Relaxed structures: Im-3m Na(100) on P4/nmm ZrSiSe(001)

4 cells of Na(100) on 5 of ZrSiSe(001), with [010] along [120]; the film is strained by −3.5% and −3.5% in the plane and +5.9% along its normal. The learned potential PET-MAD placed the film on the substrate, for up to three pairs of terminations. DFT then relaxed up to 6 Å on each side of the interface, with the rest of the substrate held and the rest of the film rigid, and the same atoms of each slab alone.

The interface (Na24Se20Si20Zr20), relaxed in r2SCAN+rVV10:
84
Lattice="3.6095 7.2191 0 -7.2191 3.6095 0 0 0 43.2" pbc="T T F"
Se -5.417 3.612 7.287
Se -1.807 3.612 7.287
Se 1.802 3.612 7.287
Se -1.807 7.221 7.287
Se 1.802 7.221 7.287
Zr -3.612 1.806 8.416
Zr -0.002 1.806 8.416
Zr -3.612 5.416 8.416
Zr -0.002 5.416 8.416
Zr -3.612 9.025 8.416
Si -0.002 0.001 10.56
Si -1.808 1.804 10.561
Si -3.612 3.61 10.56
Si -0.002 3.61 10.56
Si -5.418 5.413 10.561
Si -1.808 5.413 10.561
Si 1.801 5.413 10.561
Si -3.612 7.22 10.56
Si -0.003 7.22 10.56
Si -1.808 9.023 10.561
Zr -5.414 3.61 12.713
Zr -1.805 3.61 12.713
Zr 1.805 3.61 12.713
Zr -1.805 7.219 12.713
Zr 1.805 7.219 12.713
Se -3.61 1.805 13.746
Se 0 1.805 13.746
Se -3.61 5.414 13.746
Se 0 5.414 13.746
Se -3.61 9.024 13.746
Se -5.414 3.61 15.91
Se -1.805 3.61 15.91
Se 1.805 3.61 15.91
Se -1.805 7.219 15.91
Se 1.805 7.219 15.91
Zr -3.61 1.805 16.944
Zr 0 1.805 16.944
Zr -3.61 5.414 16.944
Zr 0 5.414 16.944
Zr -3.61 9.024 16.944
Si -1.807 1.808 19.097
Si -7.217 3.609 19.097
Si -3.609 3.609 19.101
Si 0 3.61 19.1
Si -5.414 5.414 19.099
Si -1.802 5.412 19.098
Si 1.806 5.412 19.097
Si -3.61 7.22 19.097
Si 0 7.219 19.094
Si -1.804 9.026 19.099
Zr -5.412 3.609 21.212
Zr -1.803 3.611 21.212
Zr 1.802 3.611 21.209
Zr -1.796 7.217 21.194
Zr 1.798 7.219 21.189
Se -0.013 1.777 22.395
Se -3.602 5.441 22.386
Se -3.609 9.023 22.42
Se -3.608 1.804 22.46
Se 0.009 5.417 22.465
Na 1.96 6.679 24.609
Na -1.864 7.991 24.644
Na 0.221 3.256 24.791
Na -3.553 4.029 24.816
Na -6.266 3.684 27.193
Na -4.372 7.302 27.208
Na -2.581 1.798 27.3
Na -0.815 5.555 27.252
Na 0.119 2.793 29.646
Na -3.519 4.578 29.638
Na 1.917 6.364 29.693
Na -1.713 8.214 29.683
Na -2.603 1.878 31.995
Na -6.212 3.683 31.995
Na -0.798 5.487 31.995
Na -4.408 7.292 31.995
Na 0.107 2.778 34.196
Na -3.502 4.583 34.196
Na 1.912 6.388 34.196
Na -1.698 8.192 34.196
Na -2.592 1.877 36.496
Na -6.202 3.682 36.496
Na -0.787 5.487 36.496
Na -4.397 7.291 36.496

The strained slab of Im-3m Na(100) alone (Na24), relaxed in r2SCAN+rVV10:
24
Lattice="3.6095 7.2191 0 -7.2191 3.6095 0 0 0 25.6" pbc="T T F"
Na 0.115 2.782 7.199
Na -3.495 4.587 7.199
Na 1.92 6.391 7.199
Na -1.69 8.196 7.199
Na -2.595 1.88 9.414
Na -6.205 3.685 9.414
Na -0.79 5.489 9.414
Na -4.4 7.294 9.414
Na 0.11 2.783 11.653
Na -3.5 4.587 11.653
Na 1.914 6.392 11.653
Na -1.695 8.197 11.653
Na -2.599 1.881 13.888
Na -6.208 3.686 13.888
Na -0.794 5.491 13.888
Na -4.404 7.295 13.888
Na 0.111 2.781 16.089
Na -3.498 4.586 16.089
Na 1.916 6.391 16.089
Na -1.694 8.196 16.089
Na -2.588 1.88 18.389
Na -6.198 3.685 18.389
Na -0.784 5.49 18.389
Na -4.393 7.295 18.389
